Relaxed surfaces of MoC (Immm)

Miller indices refer to the conventional cell with roughly a = 2.9 Å, b = 2.8 Å, c = 30.6 Å. A slab's termination, or an adsorbate's site, needn't be the most stable one. Unless it was free, the lattice is the bulk crystal's, which may come from another functional.

A (001) slab (6 C and 6 Mo atoms), relaxed in RPBE with the first 8 atoms held:
12
Lattice="2.8599 0 0 0 2.9178 0 0 0 28.4601" pbc="T T F"
C 0 0 6.261
Mo 1.43 1.459 6.844
C 0 1.459 8.572
Mo 1.43 0 9.394
C 0 0 11.103
Mo 1.43 1.459 11.887
Mo 0 0 14.073
C 1.43 1.459 14.857
Mo 0 1.459 16.576
C 1.43 0 17.397
Mo 0 0 19.125
C 1.43 1.459 19.707

A (001) slab with H2O added as an adsorbate (24 C, 2 H, 24 Mo and 1 O atoms), relaxed in RPBE with the first 32 atoms held:
51
Lattice="0 5.8356 0 -5.7197 -2.9178 0 0 0 28.4601" pbc="T T F"
C -2.86 0 6.261
C 0 0 6.261
C -2.86 2.918 6.261
C 0 2.918 6.261
Mo -4.29 -1.459 6.844
Mo -4.29 1.459 6.844
Mo -1.43 1.459 6.844
Mo -1.43 4.377 6.844
C -2.86 -1.459 8.572
C -2.86 1.459 8.572
C 0 1.459 8.572
C 0 4.377 8.572
Mo -4.29 0 9.394
Mo -1.43 0 9.394
Mo -4.29 2.918 9.394
Mo -1.43 2.918 9.394
C -2.86 0 11.103
C 0 0 11.103
C -2.86 2.918 11.103
C 0 2.918 11.103
Mo -4.29 -1.459 11.887
Mo -4.29 1.459 11.887
Mo -1.43 1.459 11.887
Mo -1.43 4.377 11.887
Mo -2.86 0 14.073
Mo 0 0 14.073
Mo -2.86 2.918 14.073
Mo 0 2.918 14.073
C -4.29 -1.459 14.857
C -4.29 1.459 14.857
C -1.43 1.459 14.857
C -1.43 4.377 14.857
Mo -2.86 -1.459 16.577
Mo -2.86 1.459 16.577
Mo 0 1.459 16.577
Mo 0 4.377 16.577
C -4.289 0 17.396
C -1.429 0 17.398
C -4.29 2.918 17.398
C -1.43 2.918 17.398
Mo -2.859 0 19.124
Mo 0 0 19.126
Mo -2.859 2.918 19.125
Mo 0 2.918 19.124
C -4.289 -1.458 19.705
C -4.289 1.458 19.705
C -1.43 1.459 19.712
C -1.43 4.376 19.712
O -0.024 0 23.691
H -0.625 0.762 23.687
H -0.625 5.074 23.687

A (001) slab with NH3 added as an adsorbate (24 C, 3 H, 24 Mo and 1 N atoms), relaxed in RPBE with the first 32 atoms held:
52
Lattice="0 5.8356 0 -5.7197 -2.9178 0 0 0 28.4601" pbc="T T F"
C -2.86 0 6.261
C 0 0 6.261
C -2.86 2.918 6.261
C 0 2.918 6.261
Mo -4.29 -1.459 6.844
Mo -4.29 1.459 6.844
Mo -1.43 1.459 6.844
Mo -1.43 4.377 6.844
C -2.86 -1.459 8.572
C -2.86 1.459 8.572
C 0 1.459 8.572
C 0 4.377 8.572
Mo -4.29 0 9.394
Mo -1.43 0 9.394
Mo -4.29 2.918 9.394
Mo -1.43 2.918 9.394
C -2.86 0 11.103
C 0 0 11.103
C -2.86 2.918 11.103
C 0 2.918 11.103
Mo -4.29 -1.459 11.887
Mo -4.29 1.459 11.887
Mo -1.43 1.459 11.887
Mo -1.43 4.377 11.887
Mo -2.86 0 14.073
Mo 0 0 14.073
Mo -2.86 2.918 14.073
Mo 0 2.918 14.073
C -4.29 -1.459 14.857
C -4.29 1.459 14.857
C -1.43 1.459 14.857
C -1.43 4.377 14.857
Mo -2.856 1.46 16.577
Mo 0 1.46 16.577
Mo -2.856 4.376 16.578
Mo -0.001 4.376 16.579
C -4.289 -0.001 17.395
C -1.427 -0.003 17.422
C -4.288 2.918 17.395
C -1.427 2.922 17.425
Mo -5.698 -2.897 19.103
Mo -5.701 -0.021 19.112
Mo -2.877 0.021 19.101
Mo -2.873 2.897 19.109
C -4.248 -1.46 19.713
C -4.326 1.458 19.704
C -1.427 1.454 19.821
C -1.433 4.387 19.902
N -1.462 4.453 21.464
H -1.342 -0.396 21.749
H -2.377 4.113 21.799
H -0.707 3.878 21.866

A (001) slab (24 C and 24 Mo atoms), relaxed in RPBE with the first 32 atoms held:
48
Lattice="0 5.8356 0 -5.7197 -2.9178 0 0 0 28.4601" pbc="T T F"
C -2.86 0 6.261
C 0 0 6.261
C -2.86 2.918 6.261
C 0 2.918 6.261
Mo -4.29 -1.459 6.844
Mo -4.29 1.459 6.844
Mo -1.43 1.459 6.844
Mo -1.43 4.377 6.844
C -2.86 -1.459 8.572
C -2.86 1.459 8.572
C 0 1.459 8.572
C 0 4.377 8.572
Mo -4.29 0 9.394
Mo -1.43 0 9.394
Mo -4.29 2.918 9.394
Mo -1.43 2.918 9.394
C -2.86 0 11.103
C 0 0 11.103
C -2.86 2.918 11.103
C 0 2.918 11.103
Mo -4.29 -1.459 11.887
Mo -4.29 1.459 11.887
Mo -1.43 1.459 11.887
Mo -1.43 4.377 11.887
Mo -2.86 0 14.073
Mo 0 0 14.073
Mo -2.86 2.918 14.073
Mo 0 2.918 14.073
C -4.29 -1.459 14.857
C -4.29 1.459 14.857
C -1.43 1.459 14.857
C -1.43 4.377 14.857
Mo -2.859 -1.459 16.577
Mo -2.86 1.459 16.576
Mo 0 1.459 16.576
Mo -0.001 4.377 16.577
C -4.29 0 17.399
C -1.43 0 17.399
C -4.29 2.918 17.399
C -1.43 2.918 17.399
Mo -2.859 0 19.125
Mo -0.001 0 19.125
Mo -2.86 2.918 19.126
Mo -0.001 2.918 19.126
C -4.292 -1.459 19.707
C -4.289 1.459 19.707
C -1.43 1.459 19.71
C -1.431 4.377 19.713
